Relaxed surfaces of VNb2C2 (R-3m)

Miller indices refer to the conventional cell with roughly a = 3.0 Å, c = 21.9 Å. A slab's termination, or an adsorbate's site, needn't be the most stable one. Unless it was free, the lattice is the bulk crystal's, which may come from another functional.

A (01-15) slab (12 C, 12 Nb and 6 V atoms), relaxed in r2SCAN:
30
Lattice="3.0976 0 0 1.5488 8.5029 0 0 0 26.7412" pbc="T T F"
C 3.101 4.299 7.522
Nb 1.552 5.73 7.5
C 3.099 1.393 7.715
V 1.551 2.829 7.874
Nb 3.099 8.465 7.95
Nb 3.101 4.414 9.748
C 1.551 2.908 9.836
V 3.099 1.446 9.994
C 3.098 8.473 10.064
Nb 1.547 6.983 10.195
Nb 1.552 2.985 11.974
C 3.099 1.502 12.09
V 1.549 0.026 12.218
C 1.548 7.066 12.352
Nb 3.095 5.597 12.503
Nb 3.1 1.574 14.238
C 1.55 0.105 14.39
V 1.548 7.146 14.523
C 3.096 5.67 14.652
Nb 1.545 4.186 14.768
Nb 1.55 0.188 16.546
V 3.096 5.726 16.747
C 1.549 7.202 16.677
C 1.546 4.263 16.906
Nb 3.094 2.757 16.994
Nb 1.547 7.209 18.791
V 1.546 4.342 18.867
C 3.096 5.778 19.026
Nb 1.546 1.442 19.241
C 3.095 2.872 19.219

A (01-18) slab (12 C, 12 Nb and 6 V atoms), relaxed in r2SCAN:
30
Lattice="3.0976 0 0 0 10.1726 0 0 0 25.1035" pbc="T T F"
Nb 0 3.523 7.496
C 1.549 4.928 7.551
V 0 6.348 7.994
C 1.549 7.829 7.951
Nb 0 9.253 8.247
Nb 1.549 1.53 9.243
C 0 3.035 9.501
V 1.549 4.487 9.757
C 0 5.963 9.92
Nb 1.549 7.449 10.157
Nb 0 9.861 11.183
C 1.549 1.161 11.367
V 0 2.616 11.564
C 1.549 4.078 11.808
Nb 0 5.551 12.019
Nb 1.549 7.989 13.085
C 0 9.462 13.296
V 1.549 0.751 13.54
C 0 2.207 13.737
Nb 1.549 3.679 13.92
Nb 0 6.091 14.947
C 1.549 7.577 15.183
V 0 9.053 15.346
C 1.549 0.332 15.603
Nb 0 1.837 15.861
Nb 1.549 4.287 16.856
V 1.549 7.192 17.11
C 0 5.711 17.152
C 0 8.612 17.553
Nb 1.549 10.017 17.608

A (0001) slab (4 C, 4 Nb and 2 V atoms), relaxed in r2SCAN:
10
Lattice="3.0976 0 0 -1.5488 2.6826 0 0 0 26.7482" pbc="T T F"
Nb 0 0 7.459
C 1.549 0.894 8.564
V 0 1.788 9.766
C 0 0 10.945
Nb 1.549 0.894 12.138
Nb 0 1.788 14.61
C 0 0 15.803
V 1.549 0.894 16.983
C 0 1.788 18.184
Nb 0 0 19.289

A (0 1 -1 11) slab (14 C, 14 Nb and 7 V atoms), relaxed in r2SCAN:
35
Lattice="3.0976 0 0 1.5488 12.2089 0 0 0 26.0113" pbc="T T F"
Nb 3.098 3 7.503
C 1.549 4.362 7.785
V 3.098 5.682 8.452
C 1.549 7.146 8.632
Nb 1.549 0.721 9.013
Nb 3.098 8.493 9.147
C 3.098 2.12 9.401
V 1.549 3.541 9.879
C 3.098 4.97 10.286
Nb 1.549 10.746 10.538
Nb 1.549 6.409 10.751
C 3.098 12.179 10.971
V 3.098 1.383 11.408
C 1.549 2.801 11.854
Nb 3.098 8.614 12.142
Nb 3.098 4.229 12.285
C 1.549 10.044 12.563
V 3.098 11.451 13.006
C 3.098 0.648 13.448
Nb 1.549 6.463 13.726
Nb 1.549 2.079 13.869
C 3.098 7.892 14.158
V 1.549 9.309 14.603
C 3.098 10.722 15.04
Nb 3.098 4.284 15.26
Nb 1.549 12.155 15.474
C 1.549 5.722 15.725
V 3.098 7.151 16.133
C 1.549 8.572 16.61
Nb 1.549 2.199 16.864
Nb 3.098 9.971 16.998
C 3.098 3.546 17.379
V 1.549 5.01 17.559
C 3.098 6.331 18.226
Nb 1.549 7.692 18.508
